Relaxed structures from a DFT study of C on Si's site at the perfect screw dislocation in Si (Fd-3m)

They can include metastable forms and reference structures, such as a clean host or a free molecule. Learned potentials proposed many of the starting structures, and made any amorphous part.

The host alone in the dipole's cell (Si576), relaxed in r2SCAN:
576
Lattice="20.3435 -18.8596 1.9249 19.8426 18.8596 -1.9245 0 0 15.3992" pbc="T T T"
Si 28.89 9.815 -0.955
Si 13.284 8.965 -0.689
Si 26.656 9.074 -0.732
Si 13.279 6.61 -0.625
Si 15.503 9.772 -0.551
Si 24.411 13.009 -0.573
Si 17.763 5.877 -0.459
Si 24.438 5.928 -0.53
Si 19.973 9.04 -0.491
Si 22.194 9.846 -0.533
Si 15.503 12.13 -0.518
Si 22.188 12.204 -0.483
Si 19.981 6.684 -0.448
Si 17.722 12.933 -0.443
Si 17.791 3.522 -0.319
Si 17.7 15.288 -0.312
Si 19.911 16.105 -0.29
Si 13.571 -0.453 0.049
Si 15.735 0.364 -0.028
Si 39.061 0.386 0.009
Si 19.85 18.457 -0.045
Si 5.596 0.441 0.08
Si 28.784 0.533 0.287
Si 24.645 -3.504 0.396
Si 13.504 -2.812 0.36
Si 5.486 2.786 0.358
Si 34.525 3.47 0.389
Si 26.866 -2.695 0.539
Si 32.306 2.647 0.511
Si 11.319 -3.702 0.643
Si 7.718 3.508 0.607
Si 11.307 -6.021 0.718
Si 7.711 5.883 0.703
Si 29.144 -6.67 0.839
Si 30.015 6.67 0.847
Si 30.021 9.029 0.921
Si 9.055 -6.686 1.044
Si 9.925 6.652 1.05
Si 9.925 9.016 0.971
Si 31.359 -5.901 1.186
Si 27.75 3.686 1.247
Si 27.763 6.005 1.172
Si 12.161 9.76 1.192
Si 25.546 9.85 1.241
Si 31.351 -3.526 1.282
Si 12.204 2.678 1.35
Si 14.409 5.845 1.347
Si 25.545 12.214 1.302
Si 6.763 -2.665 1.379
Si 16.632 6.645 1.44
Si 23.323 6.709 1.407
Si 16.625 9.002 1.391
Si 23.318 9.066 1.374
Si 18.846 9.807 1.433
Si 14.38 12.912 1.394
Si 4.544 -3.487 1.501
Si 33.583 -2.803 1.531
Si 25.565 2.795 1.531
Si 14.425 3.487 1.493
Si 21.104 5.904 1.484
Si 18.838 12.162 1.477
Si 21.056 12.968 1.466
Si 10.285 -0.55 1.603
Si 18.916 2.736 1.639
Si 21.127 3.548 1.617
Si 21.027 15.322 1.606
Si 33.473 -0.458 1.809
Si 25.499 0.436 1.841
Si 23.335 -0.381 1.918
Si 2.197 0.416 1.907
Si 12.405 0.353 1.882
Si 18.989 0.386 1.905
Si 35.698 0.359 1.91
Si 16.782 -0.431 1.955
Si 6.676 -0.339 2.027
Si 19.157 -16.122 2.18
Si 21.368 -15.306 2.201
Si 21.279 -3.54 2.209
Si 16.832 -2.784 2.186
Si 21.348 -12.951 2.332
Si 19.089 -6.701 2.338
Si 21.307 -5.894 2.349
Si 14.62 -3.589 2.29
Si 23.489 -2.723 2.256
Si 35.655 2.703 2.264
Si 4.361 3.575 2.284
Si 16.881 -12.221 2.372
Si 23.566 -12.148 2.407
Si 16.875 -9.862 2.423
Si 23.566 -9.79 2.44
Si 19.097 -9.057 2.381
Si 14.632 -5.944 2.42
Si 14.658 -13.026 2.463
Si 25.79 -6.627 2.514
Si 10.154 -2.774 2.511
Si 12.414 -9.091 2.623
Si 25.785 -8.983 2.577
Si 12.417 -6.742 2.63
Si 28.04 -3.495 2.584
Si 31.153 3.48 2.556
Si 28.027 -5.863 2.703
Si 8.813 2.867 2.654
Si 31.152 5.846 2.696
Si 28.803 0.561 2.809
Si 8.71 0.561 2.931
Si 28.893 9.828 2.901
Si 7.934 -5.867 3.036
Si 11.059 5.849 3.043
Si 32.508 -6.749 3.109
Si 28.905 2.867 3.085
Si 26.662 9.074 3.146
Si 7.946 -3.498 3.155
Si 30.247 -2.772 3.228
Si 11.061 3.482 3.183
Si 13.283 6.635 3.231
Si 26.661 6.716 3.158
Si 13.277 8.997 3.167
Si 24.438 5.933 3.329
Si 15.504 9.78 3.3
Si 22.191 9.839 3.314
Si 15.497 12.137 3.332
Si 24.409 12.999 3.266
Si 34.712 -3.592 3.449
Si 17.757 5.869 3.388
Si 19.976 6.677 3.398
Si 19.97 9.034 3.356
Si 22.187 12.196 3.364
Si 17.716 12.941 3.409
Si 3.394 -2.718 3.483
Si 15.564 2.698 3.474
Si 17.78 3.512 3.526
Si 24.455 3.578 3.455
Si 17.692 15.297 3.542
Si 36.924 -2.786 3.553
Si 22.245 2.768 3.563
Si 19.904 16.108 3.565
Si 26.769 -0.34 3.712
Si 3.241 -0.378 3.821
Si 36.873 -0.432 3.783
Si 15.607 0.356 3.829
Si 22.291 0.418 3.832
Si 39.08 0.385 3.834
Si 19.83 18.458 3.83
Si 13.381 -0.46 3.93
Si 20.102 -0.402 3.859
Si 5.406 0.436 3.899
Si 32.498 0.355 3.857
Si 22.494 -16.093 4.1
Si 18.03 -15.345 4.138
Si 17.952 -3.57 4.126
Si 20.163 -2.754 4.105
Si 30.379 -0.549 4.137
Si 24.637 -3.486 4.243
Si 13.491 -2.804 4.209
Si 5.472 2.795 4.209
Si 18.007 -12.989 4.276
Si 24.687 -12.931 4.335
Si 20.227 -12.18 4.267
Si 20.221 -9.823 4.308
Si 22.443 -9.017 4.35
Si 15.756 -6.727 4.332
Si 22.439 -6.658 4.299
Si 17.974 -5.924 4.257
Si 34.518 3.486 4.251
Si 13.539 -12.243 4.435
Si 15.757 -9.084 4.364
Si 24.661 -5.849 4.394
Si 26.856 -2.666 4.362
Si 32.296 2.679 4.39
Si 26.91 -12.15 4.506
Si 13.539 -9.89 4.501
Si 26.911 -9.795 4.518
Si 11.259 -3.527 4.458
Si 7.657 3.685 4.494
Si 11.266 -5.901 4.555
Si 7.67 6.004 4.568
Si 29.147 -6.685 4.693
Si 30.019 6.651 4.688
Si 29.14 -9.043 4.766
Si 9.929 9.025 4.822
Si 30.019 9.015 4.765
Si 9.05 -6.668 4.902
Si 9.922 6.667 4.895
Si 31.4 -6.022 5.02
Si 27.804 5.885 5.036
Si 31.412 -3.703 5.095
Si 27.811 3.51 5.132
Si 12.159 9.777 5.07
Si 25.531 9.873 5.089
Si 6.772 -2.696 5.199
Si 12.214 2.648 5.228
Si 14.409 5.832 5.194
Si 16.626 9 5.239
Si 23.312 9.067 5.225
Si 25.531 12.227 5.155
Si 4.55 -3.503 5.338
Si 14.434 3.469 5.346
Si 21.097 5.908 5.333
Si 16.631 6.641 5.29
Si 23.314 6.71 5.258
Si 18.849 9.806 5.281
Si 18.842 12.163 5.322
Si 14.382 12.913 5.254
Si 21.062 12.972 5.313
Si 33.597 -2.813 5.379
Si 25.579 2.787 5.381
Si 8.691 0.531 5.452
Si 18.907 2.737 5.485
Si 21.118 3.553 5.463
Si 21.039 15.329 5.451
Si 33.663 -0.454 5.69
Si 6.572 -0.372 5.732
Si 18.969 0.385 5.731
Si 25.69 0.443 5.658
Si 16.779 -0.434 5.758
Si 23.464 -0.373 5.76
Si 2.195 0.415 5.806
Si 35.828 0.361 5.768
Si 12.302 0.323 5.877
Si 19.165 -16.125 6.024
Si 21.377 -15.314 6.047
Si 16.825 -2.785 6.026
Si 14.615 -3.595 6.135
Si 21.29 -3.53 6.063
Si 23.506 -2.715 6.114
Si 35.675 2.701 6.106
Si 4.357 3.574 6.14
Si 21.353 -12.958 6.18
Si 16.883 -12.213 6.225
Si 19.099 -9.051 6.233
Si 19.094 -6.694 6.192
Si 21.313 -5.886 6.201
Si 14.661 -13.016 6.324
Si 23.572 -12.154 6.257
Si 16.878 -9.855 6.276
Si 23.566 -9.798 6.289
Si 14.632 -5.949 6.261
Si 12.407 -9.09 6.444
Si 25.792 -9.016 6.421
Si 12.408 -6.733 6.432
Si 25.786 -6.653 6.357
Si 28.009 -3.501 6.407
Si 8.822 2.755 6.36
Si 31.123 3.481 6.435
Si 28.011 -5.868 6.546
Si 10.164 -2.883 6.504
Si 31.135 5.851 6.554
Si 30.359 -0.58 6.658
Si 28.89 9.814 6.744
Si 10.267 -0.578 6.781
Si 7.918 -5.863 6.894
Si 30.257 -2.886 6.934
Si 11.042 5.846 6.886
Si 32.503 -6.728 7.007
Si 7.916 -3.497 7.033
Si 11.029 3.478 7.005
Si 26.653 6.726 6.96
Si 13.284 8.965 7.011
Si 26.655 9.074 6.967
Si 28.915 2.756 7.079
Si 13.279 6.61 7.074
Si 15.504 9.772 7.149
Si 24.411 13.009 7.126
Si 17.763 5.877 7.24
Si 24.438 5.927 7.17
Si 19.973 9.04 7.209
Si 22.194 9.845 7.166
Si 15.503 12.13 7.181
Si 22.188 12.204 7.217
Si 34.708 -3.593 7.305
Si 3.414 -2.72 7.325
Si 15.581 2.706 7.333
Si 24.45 3.572 7.3
Si 19.981 6.684 7.251
Si 17.721 12.933 7.257
Si 36.918 -2.784 7.414
Si 22.238 2.768 7.403
Si 17.792 3.523 7.38
Si 17.7 15.289 7.388
Si 19.911 16.105 7.409
Si 32.394 0.322 7.562
Si 22.289 0.415 7.634
Si 13.571 -0.453 7.749
Si 3.371 -0.376 7.679
Si 20.082 -0.403 7.685
Si 26.665 -0.371 7.706
Si 36.872 -0.434 7.682
Si 15.735 0.364 7.671
Si 39.061 0.386 7.709
Si 19.85 18.457 7.655
Si 5.595 0.441 7.78
Si 22.488 -16.091 7.961
Si 18.041 -15.339 7.983
Si 17.943 -3.564 7.973
Si 20.155 -2.753 7.95
Si 28.785 0.532 7.987
Si 18.014 -12.985 8.123
Si 20.232 -12.179 8.112
Si 22.438 -6.663 8.149
Si 17.966 -5.921 8.106
Si 24.645 -3.504 8.096
Si 13.504 -2.812 8.059
Si 5.486 2.786 8.057
Si 34.525 3.47 8.088
Si 24.69 -12.93 8.194
Si 20.223 -9.824 8.156
Si 15.752 -9.082 8.215
Si 22.444 -9.019 8.198
Si 15.747 -6.725 8.183
Si 24.661 -5.863 8.242
Si 26.866 -2.695 8.239
Si 32.306 2.647 8.21
Si 13.525 -12.231 8.288
Si 13.524 -9.866 8.349
Si 11.319 -3.702 8.343
Si 7.718 3.509 8.307
Si 26.905 -12.129 8.404
Si 26.908 -9.778 8.396
Si 11.307 -6.021 8.418
Si 7.711 5.883 8.402
Si 29.144 -6.671 8.539
Si 30.015 6.67 8.546
Si 29.144 -9.035 8.618
Si 30.022 9.029 8.621
Si 9.055 -6.686 8.743
Si 9.925 6.652 8.749
Si 9.925 9.016 8.671
Si 31.359 -5.902 8.886
Si 27.751 3.685 8.946
Si 27.763 6.005 8.872
Si 12.161 9.76 8.892
Si 25.546 9.85 8.941
Si 31.351 -3.527 8.981
Si 12.204 2.678 9.05
Si 14.409 5.845 9.047
Si 25.545 12.214 9.002
Si 6.763 -2.665 9.079
Si 16.632 6.645 9.14
Si 23.324 6.708 9.106
Si 16.625 9.002 9.091
Si 23.318 9.066 9.074
Si 18.846 9.807 9.133
Si 14.38 12.912 9.094
Si 4.544 -3.487 9.2
Si 33.583 -2.803 9.231
Si 25.566 2.795 9.23
Si 14.425 3.487 9.192
Si 21.104 5.904 9.183
Si 18.838 12.162 9.176
Si 21.056 12.968 9.166
Si 10.286 -0.55 9.302
Si 18.916 2.736 9.339
Si 21.127 3.548 9.316
Si 21.028 15.322 9.305
Si 33.473 -0.459 9.509
Si 25.5 0.436 9.541
Si 23.336 -0.381 9.618
Si 2.197 0.417 9.606
Si 12.405 0.354 9.582
Si 18.989 0.386 9.604
Si 35.698 0.359 9.61
Si 16.783 -0.431 9.654
Si 6.675 -0.339 9.726
Si 19.157 -16.122 9.879
Si 21.368 -15.305 9.901
Si 21.279 -3.54 9.909
Si 16.832 -2.784 9.886
Si 21.348 -12.95 10.032
Si 19.089 -6.7 10.038
Si 21.307 -5.894 10.049
Si 14.62 -3.589 9.99
Si 23.489 -2.723 9.955
Si 35.655 2.703 9.964
Si 4.361 3.575 9.983
Si 16.881 -12.221 10.072
Si 23.566 -12.147 10.107
Si 16.875 -9.862 10.123
Si 23.566 -9.79 10.139
Si 19.097 -9.057 10.08
Si 14.632 -5.944 10.12
Si 14.658 -13.026 10.163
Si 25.79 -6.628 10.214
Si 10.155 -2.774 10.211
Si 12.414 -9.091 10.322
Si 25.785 -8.983 10.277
Si 12.417 -6.742 10.33
Si 28.04 -3.495 10.284
Si 31.153 3.48 10.256
Si 28.028 -5.863 10.402
Si 8.813 2.867 10.354
Si 31.152 5.845 10.395
Si 28.802 0.56 10.508
Si 8.71 0.561 10.63
Si 28.893 9.828 10.601
Si 7.935 -5.867 10.735
Si 11.059 5.849 10.743
Si 32.508 -6.749 10.809
Si 28.905 2.866 10.785
Si 26.662 9.074 10.845
Si 7.946 -3.498 10.854
Si 30.247 -2.772 10.927
Si 11.061 3.482 10.883
Si 13.283 6.635 10.931
Si 26.662 6.716 10.858
Si 13.277 8.997 10.867
Si 24.439 5.933 11.029
Si 15.504 9.781 11
Si 22.192 9.839 11.014
Si 15.497 12.137 11.031
Si 24.408 12.999 10.965
Si 34.711 -3.592 11.148
Si 17.757 5.869 11.088
Si 19.977 6.677 11.097
Si 19.97 9.034 11.056
Si 22.186 12.196 11.064
Si 17.716 12.941 11.108
Si 3.394 -2.718 11.183
Si 15.564 2.698 11.174
Si 17.78 3.513 11.226
Si 24.455 3.578 11.155
Si 17.692 15.297 11.241
Si 36.924 -2.786 11.252
Si 22.245 2.768 11.263
Si 19.904 16.108 11.264
Si 26.769 -0.341 11.413
Si 3.241 -0.378 11.521
Si 36.873 -0.432 11.483
Si 15.606 0.356 11.529
Si 22.291 0.418 11.531
Si 39.08 0.385 11.534
Si 19.831 18.458 11.529
Si 13.381 -0.459 11.63
Si 20.102 -0.402 11.559
Si 5.406 0.436 11.598
Si 32.498 0.355 11.557
Si 22.494 -16.093 11.799
Si 18.03 -15.345 11.838
Si 17.952 -3.569 11.826
Si 20.163 -2.754 11.804
Si 30.379 -0.549 11.837
Si 24.636 -3.487 11.942
Si 13.49 -2.804 11.908
Si 5.472 2.795 11.909
Si 18.007 -12.989 11.976
Si 24.688 -12.931 12.034
Si 20.227 -12.18 11.966
Si 20.221 -9.822 12.007
Si 22.443 -9.017 12.05
Si 15.755 -6.727 12.032
Si 22.438 -6.658 11.998
Si 17.973 -5.924 11.956
Si 34.518 3.487 11.951
Si 13.539 -12.243 12.134
Si 15.757 -9.084 12.064
Si 24.661 -5.85 12.094
Si 26.856 -2.666 12.062
Si 32.297 2.68 12.09
Si 26.91 -12.15 12.205
Si 13.539 -9.89 12.2
Si 26.911 -9.795 12.218
Si 11.259 -3.527 12.158
Si 7.657 3.685 12.193
Si 11.266 -5.901 12.254
Si 7.67 6.004 12.268
Si 29.147 -6.685 12.393
Si 30.019 6.651 12.387
Si 29.14 -9.043 12.465
Si 9.929 9.026 12.522
Si 30.019 9.015 12.464
Si 9.05 -6.668 12.602
Si 9.922 6.667 12.594
Si 31.4 -6.022 12.719
Si 27.804 5.885 12.735
Si 31.412 -3.703 12.794
Si 27.811 3.51 12.831
Si 12.158 9.777 12.769
Si 25.531 9.873 12.789
Si 6.772 -2.696 12.899
Si 12.214 2.648 12.928
Si 14.409 5.832 12.894
Si 16.626 9 12.939
Si 23.312 9.067 12.925
Si 25.53 12.227 12.855
Si 4.551 -3.503 13.038
Si 14.434 3.469 13.046
Si 21.096 5.908 13.032
Si 16.631 6.641 12.99
Si 23.314 6.71 12.957
Si 18.849 9.806 12.981
Si 18.842 12.163 13.022
Si 14.382 12.913 12.954
Si 21.062 12.972 13.013
Si 33.596 -2.813 13.079
Si 25.579 2.787 13.081
Si 8.691 0.531 13.151
Si 18.907 2.737 13.184
Si 21.118 3.553 13.163
Si 21.038 15.329 13.15
Si 33.663 -0.454 13.39
Si 6.572 -0.372 13.431
Si 18.968 0.385 13.43
Si 25.689 0.443 13.358
Si 16.779 -0.434 13.458
Si 23.464 -0.373 13.459
Si 2.195 0.415 13.505
Si 35.828 0.361 13.467
Si 12.302 0.323 13.577
Si 19.165 -16.125 13.724
Si 21.376 -15.314 13.747
Si 16.825 -2.785 13.726
Si 14.615 -3.595 13.834
Si 21.289 -3.53 13.763
Si 23.505 -2.715 13.814
Si 35.675 2.701 13.806
Si 4.357 3.574 13.839
Si 21.353 -12.958 13.88
Si 16.883 -12.212 13.925
Si 19.099 -9.05 13.933
Si 19.093 -6.694 13.891
Si 21.313 -5.886 13.901
Si 14.661 -13.016 14.024
Si 23.573 -12.154 13.957
Si 16.878 -9.855 13.975
Si 23.566 -9.798 13.989
Si 14.631 -5.949 13.96
Si 12.407 -9.09 14.144
Si 25.792 -9.015 14.121
Si 12.408 -6.733 14.131
Si 25.786 -6.653 14.057
Si 28.008 -3.501 14.106
Si 8.822 2.754 14.06
Si 31.123 3.482 14.135
Si 28.011 -5.868 14.245
Si 10.164 -2.883 14.204
Si 31.135 5.851 14.254
Si 30.359 -0.579 14.358
Si 10.267 -0.578 14.48
Si 7.918 -5.862 14.594
Si 30.256 -2.886 14.634
Si 11.042 5.846 14.585
Si 32.502 -6.728 14.707
Si 7.916 -3.497 14.733
Si 11.029 3.478 14.704
Si 26.653 6.726 14.66
Si 28.915 2.757 14.778
Si 34.708 -3.593 15.004
Si 3.414 -2.72 15.025
Si 15.581 2.706 15.033
Si 24.45 3.573 14.999
Si 36.918 -2.784 15.113
Si 22.238 2.767 15.103
Si 32.393 0.322 15.261
Si 22.288 0.414 15.334
Si 3.371 -0.376 15.379
Si 20.081 -0.403 15.384
Si 26.665 -0.371 15.406
Si 36.872 -0.434 15.382
Si 20.154 -2.753 15.65
Si 22.488 -16.091 15.661
Si 18.041 -15.339 15.683
Si 17.943 -3.565 15.672
Si 18.013 -12.985 15.823
Si 20.231 -12.179 15.812
Si 22.438 -6.663 15.848
Si 17.966 -5.921 15.806
Si 24.69 -12.93 15.894
Si 20.223 -9.824 15.855
Si 15.752 -9.082 15.915
Si 22.444 -9.019 15.898
Si 15.746 -6.725 15.883
Si 24.661 -5.862 15.941
Si 13.525 -12.231 15.987
Si 13.524 -9.866 16.048
Si 26.905 -12.129 16.104
Si 26.908 -9.778 16.096
Si 29.144 -9.035 16.317
